Relaxed surfaces of CdHgP4 (Pc)

Miller indices refer to the conventional cell with roughly a = 5.2 Å, b = 5.5 Å, c = 9.9 Å, beta = 90.1°. A slab's termination, or an adsorbate's site, needn't be the most stable one. Unless it was free, the lattice is the bulk crystal's, which may come from another functional.

A (001) slab (4 Cd, 4 Hg and 16 P atoms), relaxed in r2SCAN with the first 12 atoms held:
24
Lattice="5.1743 0 0 0 5.4412 0 0 0 32.3096" pbc="T T F"
Hg 3.905 3.466 12.14
P 0.526 1.67 12.536
P 4.675 0.105 13.637
P 2.108 2.583 13.782
P 3.107 1.008 14.903
Cd 1.311 4.612 15.22
Hg 3.891 1.975 17.09
P 0.512 3.771 17.485
P 4.661 5.336 18.587
P 2.095 2.858 18.732
P 3.094 4.433 19.853
Cd 1.298 0.83 20.17
P 0.682 3.897 7.379
Hg 4.19 2.022 7.684
P 4.769 5.256 8.69
P 2.071 2.911 8.826
P 3.133 4.435 9.948
Cd 1.36 0.847 10.28
Hg 3.886 3.478 22.047
P 0.503 1.675 22.433
P 4.596 0.154 23.538
P 2.128 2.528 23.697
Cd 1.528 4.758 24.688
P 3.239 1.174 24.985

A (010) slab (4 Cd, 4 Hg and 16 P atoms), relaxed in r2SCAN:
24
Lattice="5.1743 0 0 0.0271 9.8995 0 0 0 24.9872" pbc="T T F"
Hg 2.559 0.674 7.555
P 2.504 5.806 7.8
P 0.472 6.192 8.045
P 3.166 3.978 8.68
Cd 1.4 8.384 9.139
P 4.889 4.928 9.647
P 4.745 0.163 9.864
Cd 1.535 3.32 10.558
P 3.333 8.668 10.824
P 0.7 1.106 11.468
Hg 4.129 6.425 11.68
P 2.312 9.76 12.403
P 2.299 4.811 12.585
Hg 4.116 1.475 13.308
P 0.714 6.056 13.519
P 3.319 3.719 14.164
Cd 1.549 8.269 14.429
P 4.759 5.113 15.123
P 4.902 9.878 15.34
Cd 1.386 3.434 15.849
P 3.18 8.928 16.308
P 0.458 1.242 16.943
P 2.491 0.856 17.187
Hg 2.572 5.624 17.433

A (011) slab (6 Cd, 6 Hg and 24 P atoms), relaxed in r2SCAN with the first 12 atoms held:
36
Lattice="5.1743 0 0 0.0271 11.2964 0 0 0 28.2053" pbc="T T F"
Cd 1.352 8.65 11.958
Cd 1.338 3.513 12.889
P 4.702 5.35 12.945
P 2.149 10.887 13.044
P 0.539 1.123 13.243
P 0.553 7.069 13.786
P 3.135 4.675 14.346
P 3.148 10.663 14.964
P 4.688 0.911 15.145
P 2.136 6.417 15.187
Hg 3.932 8.281 15.17
Hg 3.918 3.225 16.247
P 4.548 2.758 8.03
Cd 1.303 6.335 8.113
P 2.326 8.539 8.126
P 0.499 9.772 8.317
Cd 1.091 0.879 8.56
P 0.395 4.32 9.11
P 3.118 2.059 9.591
P 3.151 8.137 10.143
P 4.798 9.597 10.311
P 2.09 3.771 10.438
Hg 3.811 5.719 10.463
Hg 3.939 0.542 11.464
Cd 1.353 11.29 16.734
Cd 1.24 6.095 17.607
P 4.666 7.999 17.69
P 2.185 2.191 17.857
P 0.552 3.662 18.052
P 0.553 9.678 18.555
P 2.974 7.447 19.017
Hg 3.778 10.946 19.587
P 3.031 2.006 19.866
Hg 3.854 5.441 20.023
P 4.866 3.242 20.051
P 2.016 9.034 20.12

A (111) slab (6 Cd, 6 Hg and 24 P atoms), relaxed in r2SCAN with the first 12 atoms held:
36
Lattice="7.5087 0 0 3.5844 10.5928 0 0 0 23.381" pbc="T T F"
P 7.928 8.149 10.694
P 4.364 7.959 10.785
P 6.098 9.325 10.755
P 8.571 3.856 11.209
Cd 3.631 4.164 11.289
P 6.304 1.137 11.696
Hg 7.33 5.934 11.895
Cd 9.947 9.2 11.972
P 4.791 6.281 12.095
P 8.145 2.047 12.401
P 4.552 2.118 12.624
Hg 2.674 0.336 12.687
P 4.553 5.015 7.352
P 7.961 9.379 7.356
P 3.957 9.399 7.564
P 9.779 10.507 7.636
P 2.259 2.589 7.999
Cd 6.795 5.661 8.202
Hg 3.255 6.927 8.196
Cd 2.441 0.098 8.514
P 8.32 7.622 8.583
P 4.053 3.508 8.842
P 8.123 3.516 9.099
Hg 6.072 1.972 9.19
P 4.313 6.688 14.24
P 10.054 7.946 14.236
P 8.297 6.631 14.348
P 4.99 2.521 14.74
Cd 7.63 2.85 14.845
Cd 6.297 8.126 14.897
Hg 3.274 4.242 15.128
P 2.656 0.001 15.225
Hg 10.16 10.095 15.574
P 8.579 5.065 15.779
P 4.475 0.85 16.083
P 1.019 0.852 16.322
